Relaxed structures: Amm2 BaTiO3(010) on P21/c LaTaO4(100)

2 cells of BaTiO3(010) on 1 of LaTaO4(100), with [001] along [010]; the film is strained by −1.8% and −2.1% in the plane and +1.2% along its normal. The learned potential PET-MAD placed the film on the substrate, for up to three pairs of terminations. DFT then relaxed up to 6 Å on each side of the interface, with the rest of the substrate held and the rest of the film rigid, and the same atoms of each slab alone.

The strained slab of Amm2 BaTiO3(010) alone (14 Ba, 42 O and 14 Ti atoms), relaxed in r2SCAN+rVV10:
70
Lattice="5.5612 0 0 0 7.7989 0 0 0 33.6" pbc="T T F"
O 0.64 0.861 7.015
O 0.64 4.76 7.015
Ba 4.84 2.81 8.077
Ba 4.84 6.709 8.076
O 2.223 2.811 8.171
O 2.223 6.71 8.17
Ti 1.849 0.86 8.27
Ti 1.849 4.759 8.27
O 3.567 0.861 9.595
O 3.567 4.761 9.595
O 0.727 0.861 9.689
O 0.727 4.76 9.69
Ti 4.742 0.855 11.05
Ti 4.742 4.755 11.05
Ba 2.052 2.806 11.088
O 4.885 2.813 11.053
Ba 2.052 6.706 11.088
O 4.885 6.712 11.054
O 0.715 0.865 12.537
O 3.485 0.864 12.454
O 0.715 4.764 12.537
O 3.485 4.764 12.454
Ti 1.973 0.82 13.932
O 2.102 2.829 13.933
Ba 4.818 2.8 13.93
Ti 1.973 4.719 13.932
O 2.102 6.728 13.933
Ba 4.818 6.699 13.93
O 0.725 0.877 15.347
O 0.725 4.777 15.347
O 3.505 0.878 15.386
O 3.505 4.777 15.386
Ti 4.754 0.82 16.8
Ba 2.037 2.8 16.798
O 4.882 2.829 16.801
Ti 4.754 4.719 16.8
Ba 2.037 6.699 16.798
O 4.882 6.728 16.801
O 3.506 0.877 18.215
O 3.506 4.777 18.215
O 0.725 0.878 18.254
O 0.725 4.777 18.254
Ti 1.973 0.82 19.669
O 2.102 2.829 19.669
Ba 4.818 2.8 19.666
Ti 1.973 4.719 19.669
O 2.102 6.728 19.669
Ba 4.818 6.699 19.666
O 0.725 0.877 21.084
O 3.505 0.878 21.122
O 0.725 4.777 21.084
O 3.505 4.777 21.122
Ba 2.046 2.812 22.501
O 4.885 2.828 22.547
Ba 2.046 6.711 22.501
O 4.885 6.727 22.547
Ti 4.738 0.85 22.555
Ti 4.738 4.749 22.555
O 0.719 0.873 23.918
O 0.719 4.772 23.918
O 3.563 0.871 24.001
O 3.563 4.771 24.001
Ti 1.848 0.867 25.327
Ti 1.848 4.766 25.327
O 2.224 2.819 25.434
O 2.224 6.718 25.434
Ba 4.841 2.817 25.542
Ba 4.841 6.716 25.542
O 0.651 0.869 26.596
O 0.651 4.768 26.596
